Relaxed structures from a DFT study of the asymmetric 48.6° grain boundary (2 -5 0)/(-14 -1 8) (Σ87) in bcc Mo

They can include metastable forms and reference structures, such as a clean host or a free molecule. Learned potentials proposed many of the starting structures, and made any amorphous part.

A form of the boundary (Mo313), relaxed in r2SCAN:
313
Lattice="9.4523 0 0.0046 0 16.9674 -0.0076 1.0572 -6.9677 31.0515" pbc="T T T"
Mo 0 8.484 0
Mo 6.301 8.48 0.004
Mo 4.727 13.448 0.34
Mo 7.878 13.447 0.33
Mo 1.573 13.45 0.342
Mo 3.155 1.464 0.563
Mo 6.305 1.47 0.557
Mo 9.461 1.466 0.558
Mo 1.576 6.446 0.849
Mo 4.725 6.443 0.844
Mo 7.876 6.438 0.848
Mo 3.144 11.409 1.22
Mo 6.298 11.404 1.206
Mo 9.451 11.407 1.21
Mo 1.588 16.375 1.481
Mo 4.732 16.376 1.47
Mo 7.885 16.373 1.466
Mo 3.15 4.391 1.718
Mo 6.307 4.403 1.703
Mo 9.451 4.397 1.713
Mo 1.569 9.374 2.062
Mo 4.711 9.371 2.065
Mo 7.87 9.362 2.061
Mo 3.164 14.32 2.396
Mo 6.308 14.324 2.375
Mo 9.463 14.313 2.387
Mo 1.586 2.336 2.607
Mo 4.737 2.334 2.59
Mo 7.89 2.351 2.574
Mo 3.127 7.328 2.897
Mo 6.277 7.317 2.921
Mo 9.438 7.323 2.907
Mo 1.564 12.287 3.307
Mo 4.708 12.287 3.285
Mo 7.867 12.289 3.263
Mo 3.173 0.298 3.509
Mo 6.314 0.287 3.484
Mo 9.481 0.289 3.482
Mo 1.566 5.279 3.743
Mo 4.72 5.284 3.727
Mo 7.868 5.28 3.777
Mo 6.264 10.251 4.113
Mo 9.44 10.267 4.112
Mo 3.121 10.266 4.166
Mo 1.613 15.189 4.413
Mo 4.746 15.212 4.41
Mo 7.897 15.19 4.42
Mo 3.145 3.203 4.63
Mo 6.323 3.238 4.566
Mo 9.475 3.223 4.622
Mo 1.552 8.213 4.93
Mo 4.669 8.183 4.956
Mo 7.818 8.167 4.952
Mo 6.337 13.163 5.296
Mo 7.961 1.195 5.416
Mo 3.133 13.183 5.404
Mo 4.749 1.167 5.535
Mo 9.474 13.141 5.474
Mo 1.638 1.168 5.604
Mo 3.156 6.148 5.756
Mo 9.415 6.158 5.827
Mo 6.279 6.13 5.902
Mo 7.854 11.087 6.128
Mo 4.629 11.164 6.237
Mo 9.542 -0.972 6.305
Mo 1.544 11.15 6.312
Mo 3.174 -0.856 6.422
Mo 6.291 -0.861 6.419
Mo 4.704 4.061 6.491
Mo 1.49 4.073 6.605
Mo 7.91 4.203 6.677
Mo 6.071 8.985 6.897
Mo 9.329 8.983 6.853
Mo 3.101 9.142 7.108
Mo 6.527 2.142 7.309
Mo 4.873 14.11 7.288
Mo 9.652 2.103 7.605
Mo 8.053 14.02 7.555
Mo 1.7 7.02 7.714
Mo 4.763 6.972 7.98
Mo 8.021 -0.014 8.064
Mo 6.354 11.927 8.079
Mo 3.488 1.921 8.28
Mo 1.38 -0.335 8.428
Mo 3.045 4.709 8.39
Mo 9.296 11.734 8.435
Mo 1.874 13.926 8.373
Mo 7.854 6.655 8.586
Mo 7.484 9.474 8.743
Mo 5.7 4.384 8.842
Mo 3.945 -0.692 9.014
Mo 2.475 11.295 9.088
Mo 0.514 9.042 9.308
Mo 8.203 3.965 9.403
Mo 5.899 1.509 9.502
Mo 4.327 13.531 9.618
Mo 6.487 -1.138 9.734
Mo 0.727 6.197 9.79
Mo 2.981 8.61 9.817
Mo 4.972 10.897 9.973
Mo 8.636 1.339 10.081
Mo 1.331 3.611 10.073
Mo 7.087 13.311 10.201
Mo 9.212 -1.352 10.354
Mo 3.465 6.059 10.424
Mo 5.614 8.35 10.418
Mo 1.843 1.066 10.556
Mo 9.767 13.075 10.73
Mo 3.963 3.379 10.842
Mo 7.685 10.809 10.784
Mo 6.1 5.778 10.934
Mo 2.346 -1.593 11.048
Mo 8.193 8.058 11.215
Mo 4.418 0.723 11.329
Mo 0.855 10.467 11.37
Mo 6.568 3.114 11.539
Mo 2.865 12.744 11.511
Mo 8.675 5.427 11.682
Mo 4.978 -1.914 11.78
Mo 1.35 7.789 11.916
Mo 7.086 0.41 12.031
Mo 3.46 10.113 12.026
Mo 9.205 2.783 12.179
Mo 5.522 12.446 12.259
Mo 7.631 -2.194 12.431
Mo 1.858 5.118 12.4
Mo 3.977 7.484 12.549
Mo 9.728 0.135 12.66
Mo 6.058 9.813 12.728
Mo 2.365 2.496 12.846
Mo 8.159 12.171 12.942
Mo 0.794 -2.478 13.101
Mo 4.483 4.849 13.06
Mo 6.589 7.197 13.219
Mo 2.882 -0.138 13.324
Mo 8.686 9.542 13.432
Mo 4.994 2.203 13.548
Mo 1.327 11.887 13.591
Mo 7.101 4.563 13.719
Mo 3.416 -2.761 13.804
Mo 9.209 6.897 13.922
Mo 5.518 -0.436 14.025
Mo 1.859 9.254 14.102
Mo 7.628 1.911 14.223
Mo 3.948 11.583 14.274
Mo 9.725 4.264 14.404
Mo 6.056 -3.054 14.504
Mo 2.384 6.615 14.604
Mo 8.153 -0.73 14.702
Mo 4.486 8.959 14.78
Mo 0.797 1.617 14.899
Mo 6.581 11.297 14.985
Mo 2.901 3.961 15.091
Mo 8.682 -3.341 15.188
Mo 5 6.316 15.276
Mo 1.323 -1.017 15.378
Mo 7.105 8.654 15.459
Mo 3.42 1.332 15.589
Mo 9.202 11.003 15.67
Mo 5.525 3.67 15.772
Mo 1.843 13.326 15.86
Mo 7.624 6.025 15.957
Mo 3.944 -1.311 16.063
Mo 9.728 8.369 16.148
Mo 6.039 1.027 16.267
Mo 2.372 10.716 16.345
Mo 8.141 3.371 16.444
Mo 4.469 13.04 16.544
Mo 0.799 5.722 16.644
Mo 6.577 -1.598 16.774
Mo 2.897 8.074 16.825
Mo 8.665 0.732 16.946
Mo 5.007 10.422 17.023
Mo 1.315 3.088 17.126
Mo 7.109 12.747 17.244
Mo 3.424 5.422 17.329
Mo 9.198 -1.901 17.456
Mo 5.531 7.782 17.5
Mo 1.839 0.444 17.615
Mo 7.643 10.124 17.724
Mo 3.935 2.789 17.829
Mo 9.731 12.464 17.947
Mo 6.042 5.137 17.988
Mo 2.366 -2.185 18.106
Mo 8.16 7.49 18.202
Mo 4.467 0.172 18.32
Mo 0.796 9.851 18.388
Mo 6.547 2.502 18.499
Mo 8.667 4.868 18.648
Mo 2.894 12.18 18.617
Mo 5.003 -2.461 18.788
Mo 1.32 7.203 18.869
Mo 7.065 -0.127 19.022
Mo 3.439 9.576 19.017
Mo 9.175 2.197 19.132
Mo 5.547 11.899 19.268
Mo 1.85 4.559 19.366
Mo 7.66 -2.758 19.537
Mo 3.957 6.872 19.509
Mo 9.67 -0.481 19.678
Mo 6.107 9.263 19.719
Mo 2.332 1.928 19.832
Mo 8.179 11.578 20
Mo 4.425 4.208 20.114
Mo 6.562 6.607 20.206
Mo 0.757 -3.089 20.318
Mo 2.84 -0.823 20.264
Mo 8.682 8.92 20.492
Mo 4.911 1.635 20.63
Mo 7.059 3.926 20.624
Mo 1.313 11.338 20.694
Mo 3.438 -3.326 20.847
Mo 9.194 6.375 20.975
Mo 1.889 8.646 20.967
Mo 5.553 -0.911 21.075
Mo 7.544 1.376 21.231
Mo 9.797 3.789 21.258
Mo 4.038 11.123 21.314
Mo 6.197 -3.546 21.43
Mo 4.626 8.476 21.546
Mo 2.322 6.02 21.645
Mo 10.011 0.944 21.74
Mo 8.049 -1.309 21.96
Mo 6.58 10.678 22.034
Mo 4.825 5.602 22.206
Mo 3.041 0.512 22.305
Mo 2.671 3.331 22.462
Mo 1.229 -1.748 22.613
Mo 9.144 10.321 22.62
Mo 8.65 -3.94 22.675
Mo 7.48 5.277 22.658
Mo 7.037 8.065 22.768
Mo 4.171 -1.941 22.969
Mo 2.504 10 22.984
Mo 5.762 3.013 23.068
Mo 8.825 2.965 23.333
Mo 0.872 7.883 23.443
Mo 2.472 -4.035 23.493
Mo 3.997 7.844 23.739
Mo 5.652 -4.125 23.76
Mo 7.424 0.844 23.94
Mo 1.196 1.003 24.194
Mo 4.454 1 24.151
Mo 2.615 5.783 24.371
Mo 9.035 5.912 24.443
Mo 5.82 5.925 24.557
Mo 4.234 10.846 24.629
Mo 7.351 10.842 24.626
Mo 8.981 -1.164 24.736
Mo 0.983 10.958 24.743
Mo 5.896 -1.178 24.811
Mo 2.671 -1.102 24.92
Mo 4.246 3.856 25.145
Mo 1.11 3.827 25.221
Mo 7.368 3.837 25.292
Mo 8.887 8.818 25.444
Mo 5.776 8.819 25.513
Mo 1.051 -3.155 25.574
Mo 7.391 -3.198 25.644
Mo 2.564 8.791 25.632
Mo 4.187 -3.177 25.752
Mo 2.707 1.819 26.096
Mo 5.855 1.803 26.092
Mo 8.972 1.773 26.118
Mo 1.05 6.763 26.426
Mo 7.38 6.783 26.418
Mo 4.202 6.747 26.482
Mo 2.628 -5.205 26.627
Mo 5.779 -5.226 26.638
Mo 8.912 -5.203 26.635
Mo 1.085 -0.282 26.936
Mo 4.261 -0.266 26.935
Mo 7.404 -0.28 26.882
Mo 2.657 4.705 27.271
Mo 5.804 4.702 27.321
Mo 8.958 4.707 27.305
Mo 7.351 9.688 27.539
Mo 1.044 9.697 27.566
Mo 4.21 9.699 27.564
Mo 8.961 -2.301 27.741
Mo 2.657 -2.303 27.785
Mo 5.816 -2.302 27.763
Mo 1.086 2.663 28.141
Mo 4.247 2.669 28.127
Mo 7.398 2.657 28.15
Mo 8.939 7.649 28.441
Mo 2.635 7.635 28.473
Mo 5.788 7.652 28.457
Mo 1.062 -4.327 28.661
Mo 4.217 -4.339 28.672
Mo 7.361 -4.334 28.652
Mo 2.654 0.623 28.986
Mo 5.814 0.615 28.983
Mo 8.955 0.612 28.985
Mo 1.074 5.589 29.335
Mo 4.218 5.582 29.345
Mo 7.375 5.595 29.33
Mo 2.64 -6.388 29.582
Mo 5.792 -6.39 29.577
Mo 8.937 -6.39 29.567
Mo 1.074 -1.422 29.838
Mo 4.227 -1.418 29.842
Mo 7.381 -1.424 29.828
Mo 2.648 3.548 30.2
Mo 5.799 3.543 30.204
Mo 8.949 3.54 30.199
Mo 1.064 8.519 30.49
Mo 4.22 8.516 30.491
Mo 7.37 8.522 30.485
Mo 2.647 -3.461 30.718
Mo 5.797 -3.462 30.708
Mo 8.951 -3.465 30.706
Mo 4.224 1.505 31.044

A form of the boundary (Mo315), relaxed in r2SCAN:
315
Lattice="9.4523 0 0.0055 0 16.9674 -0.0099 4.6364 -0.8462 31.2476" pbc="T T T"
Mo 0.791 2.475 0.176
Mo 3.94 2.472 0.178
Mo 7.091 2.476 0.176
Mo 5.515 7.454 0.448
Mo 8.664 7.452 0.449
Mo 2.365 7.449 0.455
Mo 0.783 12.448 0.696
Mo 7.088 12.45 0.69
Mo 3.934 12.451 0.692
Mo 2.369 0.44 1.031
Mo 5.516 0.44 1.042
Mo 8.665 0.44 1.036
Mo 0.788 5.394 1.348
Mo 7.091 5.394 1.347
Mo 3.942 5.392 1.351
Mo 2.358 10.39 1.576
Mo 5.507 10.392 1.574
Mo 8.664 10.389 1.573
Mo 0.786 15.372 1.881
Mo 3.938 15.376 1.883
Mo 7.082 15.369 1.892
Mo 2.365 3.353 2.242
Mo 8.672 3.352 2.235
Mo 5.518 3.344 2.25
Mo 0.791 8.329 2.484
Mo 3.93 8.328 2.478
Mo 7.085 8.325 2.474
Mo 2.362 13.321 2.748
Mo 5.515 13.335 2.734
Mo 8.657 13.327 2.741
Mo 0.795 1.32 3.098
Mo 3.943 1.315 3.124
Mo 7.095 1.309 3.112
Mo 2.368 6.269 3.398
Mo 5.508 6.273 3.378
Mo 8.666 6.259 3.389
Mo 0.777 11.263 3.617
Mo 3.93 11.268 3.608
Mo 7.078 11.28 3.587
Mo 2.367 16.257 3.939
Mo 5.51 16.249 3.984
Mo 8.66 16.251 3.955
Mo 0.794 4.231 4.313
Mo 3.939 4.233 4.296
Mo 7.094 4.234 4.272
Mo 2.359 9.221 4.509
Mo 5.499 9.213 4.483
Mo 8.666 9.214 4.472
Mo 0.775 14.207 4.773
Mo 3.937 14.228 4.76
Mo 7.078 14.217 4.817
Mo 8.687 2.208 5.143
Mo 2.389 2.204 5.205
Mo 5.513 2.18 5.21
Mo 7.073 7.132 5.405
Mo 10.251 7.134 5.399
Mo 3.922 7.153 5.396
Mo 2.328 12.118 5.641
Mo 8.648 12.139 5.629
Mo 5.511 12.173 5.581
Mo 10.288 0.163 5.965
Mo 7.071 0.145 6.078
Mo 3.972 0.158 6.118
Mo 5.537 5.122 6.299
Mo 2.348 5.127 6.391
Mo 7.122 10.111 6.414
Mo 8.683 5.09 6.462
Mo 3.904 10.085 6.533
Mo 10.244 10.073 6.592
Mo 2.388 15.065 6.776
Mo 8.626 15.098 6.866
Mo 5.511 15.104 6.953
Mo 7.095 3.065 7.114
Mo 8.682 7.942 7.249
Mo 3.897 3.077 7.257
Mo 10.274 3.128 7.284
Mo 2.306 8.042 7.405
Mo 5.409 8.049 7.377
Mo 3.879 12.973 7.492
Mo 10.078 12.96 7.584
Mo 7.088 13.127 7.72
Mo 8.782 1.016 7.902
Mo 2.519 1.052 8.177
Mo 4.051 6.068 8.291
Mo 5.684 11.051 8.326
Mo 5.693 0.992 8.489
Mo 7.293 5.97 8.623
Mo 8.769 10.969 8.61
Mo 10.351 15.906 8.721
Mo 5.491 3.869 9.028
Mo 7.078 8.822 9.028
Mo 3.929 15.834 9.057
Mo 2.507 10.753 9.194
Mo 10.297 5.683 9.302
Mo 9.84 8.473 9.406
Mo 2.126 13.535 9.369
Mo 8.166 3.399 9.499
Mo 6.703 15.409 9.653
Mo 4.685 13.173 9.887
Mo 10.728 3.052 10.022
Mo 2.895 8.094 9.996
Mo 8.465 0.684 10.27
Mo 4.842 10.286 10.43
Mo 7.141 12.705 10.43
Mo 3.245 5.301 10.498
Mo 5.435 7.659 10.645
Mo 9.12 14.952 10.665
Mo 1.747 0.431 10.763
Mo 3.89 2.69 10.753
Mo 7.588 10.136 11.045
Mo 9.747 12.403 11.02
Mo 6.012 5.136 11.14
Mo 4.475 0.165 11.315
Mo 8.153 7.426 11.302
Mo 2.377 14.874 11.395
Mo 6.498 2.498 11.538
Mo 10.239 9.854 11.519
Mo 8.646 4.853 11.633
Mo 2.894 12.141 11.815
Mo 10.717 7.153 11.982
Mo 5.008 14.55 11.956
Mo 7.019 -0.152 12.122
Mo 9.142 2.215 12.278
Mo 3.353 9.5 12.278
Mo 11.224 4.52 12.399
Mo 5.492 11.875 12.519
Mo 7.61 14.178 12.644
Mo 3.89 6.849 12.681
Mo 9.678 16.535 12.843
Mo 2.33 1.9 12.9
Mo 6.007 9.188 12.971
Mo 4.412 4.22 13.132
Mo 8.133 11.559 13.156
Mo 6.532 6.565 13.338
Mo 10.224 13.882 13.351
Mo 2.861 16.261 13.5
Mo 4.939 1.617 13.595
Mo 8.646 8.906 13.6
Mo 7.046 3.951 13.803
Mo 10.739 11.266 13.813
Mo 9.157 6.284 14.008
Mo 3.392 13.609 14.035
Mo 5.486 15.957 14.169
Mo 7.567 1.331 14.322
Mo 11.25 8.633 14.262
Mo 9.663 3.67 14.461
Mo 3.911 10.976 14.518
Mo 2.32 5.996 14.698
Mo 6.014 13.32 14.704
Mo 8.106 15.656 14.862
Mo 10.205 1.035 15.014
Mo 4.422 8.339 14.955
Mo 2.837 3.375 15.159
Mo 6.539 10.684 15.193
Mo 4.947 5.71 15.383
Mo 8.641 13.024 15.394
Mo 7.053 8.052 15.622
Mo 10.731 15.36 15.561
Mo 3.376 0.743 15.684
Mo 5.466 3.079 15.851
Mo 9.16 10.393 15.862
Mo 7.568 5.419 16.052
Mo 11.269 12.728 16.086
Mo 3.902 15.068 16.23
Mo 9.685 7.764 16.29
Mo 6.001 0.447 16.383
Mo 8.093 2.783 16.54
Mo 11.787 10.107 16.547
Mo 10.196 5.127 16.727
Mo 4.444 12.433 16.783
Mo 6.54 14.772 16.923
Mo 2.857 7.47 16.982
Mo 8.621 0.146 17.076
Mo 10.715 2.494 17.21
Mo 4.95 9.819 17.237
Mo 3.368 4.837 17.431
Mo 7.06 12.152 17.441
Mo 5.461 7.197 17.644
Mo 9.168 14.486 17.65
Mo 11.246 -0.158 17.744
Mo 3.883 2.221 17.894
Mo 7.575 9.538 17.906
Mo 5.974 4.544 18.088
Mo 9.695 11.883 18.113
Mo 8.1 6.915 18.274
Mo 11.777 14.203 18.344
Mo 4.429 -0.432 18.401
Mo 6.497 1.925 18.601
Mo 10.217 9.254 18.563
Mo 8.614 4.228 18.725
Mo 2.883 11.583 18.845
Mo 10.753 6.603 18.967
Mo 4.964 13.888 18.967
Mo 7.088 16.255 19.122
Mo 9.099 1.553 19.288
Mo 3.39 8.95 19.263
Mo 11.213 3.962 19.429
Mo 5.461 11.25 19.611
Mo 3.867 6.249 19.726
Mo 7.609 13.605 19.706
Mo 11.73 1.229 19.849
Mo 5.954 8.677 19.942
Mo 9.632 15.938 19.929
Mo 8.095 10.967 20.104
Mo 4.36 3.7 20.225
Mo 6.519 5.967 20.2
Mo 10.217 13.413 20.492
Mo 12.359 15.672 20.482
Mo 4.987 1.151 20.579
Mo 8.672 8.444 20.6
Mo 10.861 10.802 20.746
Mo 6.966 3.398 20.815
Mo 9.265 5.817 20.815
Mo 5.641 15.419 20.974
Mo 11.212 8.009 21.248
Mo 3.379 13.051 21.222
Mo 9.421 2.93 21.357
Mo 7.404 0.694 21.591
Mo 5.941 12.704 21.746
Mo 4.267 7.63 21.838
Mo 11.981 2.568 21.876
Mo 3.81 10.42 21.943
Mo 11.6 5.35 22.05
Mo 10.177 0.269 22.187
Mo 7.029 7.281 22.216
Mo 8.615 12.234 22.217
Mo 3.755 0.197 22.524
Mo 5.338 5.134 22.635
Mo 6.814 10.133 22.621
Mo 8.414 15.111 22.755
Mo 8.422 5.052 22.918
Mo 10.056 10.035 22.953
Mo 11.587 15.051 23.068
Mo 5.325 15.087 23.343
Mo 7.019 2.976 23.525
Mo 4.029 3.143 23.661
Mo 10.227 3.13 23.752
Mo 11.8 8.061 23.84
Mo 8.698 8.054 23.868
Mo 5.425 8.161 23.995
Mo 3.832 12.975 23.96
Mo 10.21 13.026 23.987
Mo 7.011 13.038 24.131
Mo 8.595 0.999 24.291
Mo 5.481 1.005 24.378
Mo 11.719 1.038 24.469
Mo 3.863 6.03 24.652
Mo 10.203 6.018 24.711
Mo 6.985 5.992 24.83
Mo 5.424 11.013 24.783
Mo 8.57 10.981 24.945
Mo 11.759 10.976 24.853
Mo 10.135 15.945 25.127
Mo 7.036 15.959 25.167
Mo 3.819 15.94 25.279
Mo 5.459 3.964 25.615
Mo 11.779 3.985 25.604
Mo 8.596 3.93 25.663
Mo 10.185 8.95 25.848
Mo 3.856 8.969 25.846
Mo 7.034 8.971 25.839
Mo 8.594 13.923 26.034
Mo 11.717 13.899 26.04
Mo 5.42 13.895 26.101
Mo 7.029 1.886 26.427
Mo 10.17 1.875 26.484
Mo 13.332 1.896 26.472
Mo 11.748 6.882 26.736
Mo 5.44 6.889 26.773
Mo 8.608 6.89 26.761
Mo 10.168 11.87 26.948
Mo 13.312 11.872 26.931
Mo 7.012 11.869 26.973
Mo 11.74 -0.154 27.306
Mo 5.447 -0.148 27.29
Mo 8.597 -0.146 27.26
Mo 10.177 4.835 27.636
Mo 13.33 4.84 27.627
Mo 7.029 4.823 27.657
Mo 11.739 9.834 27.846
Mo 5.44 9.844 27.855
Mo 8.599 9.83 27.866
Mo 7.011 14.794 28.132
Mo 10.164 14.788 28.12
Mo 13.311 14.783 28.146
Mo 5.45 2.776 28.504
Mo 8.592 2.768 28.511
Mo 11.744 2.782 28.497
Mo 7.022 7.778 28.77
Mo 10.177 7.775 28.766
Mo 13.316 7.774 28.761
Mo 5.435 12.751 29.009
Mo 8.588 12.759 28.994
Mo 11.742 12.75 29.003
Mo 7.024 0.734 29.352
Mo 10.168 0.727 29.361
Mo 13.32 0.731 29.363
Mo 5.443 5.714 29.671
Mo 8.6 5.711 29.67
Mo 11.749 5.713 29.668
Mo 7.016 10.709 29.897
Mo 10.165 10.711 29.894
Mo 13.319 10.709 29.897
Mo 5.442 15.663 30.208
Mo 8.591 15.663 30.202
Mo 11.738 15.663 30.213
Mo 13.324 3.655 30.549
Mo 7.019 3.653 30.555
Mo 10.173 3.652 30.552
Mo 8.591 8.649 30.796
Mo 5.443 8.651 30.795
Mo 11.742 8.654 30.789
Mo 7.016 13.627 31.068
Mo 10.167 13.631 31.066
Mo 13.316 13.628 31.069
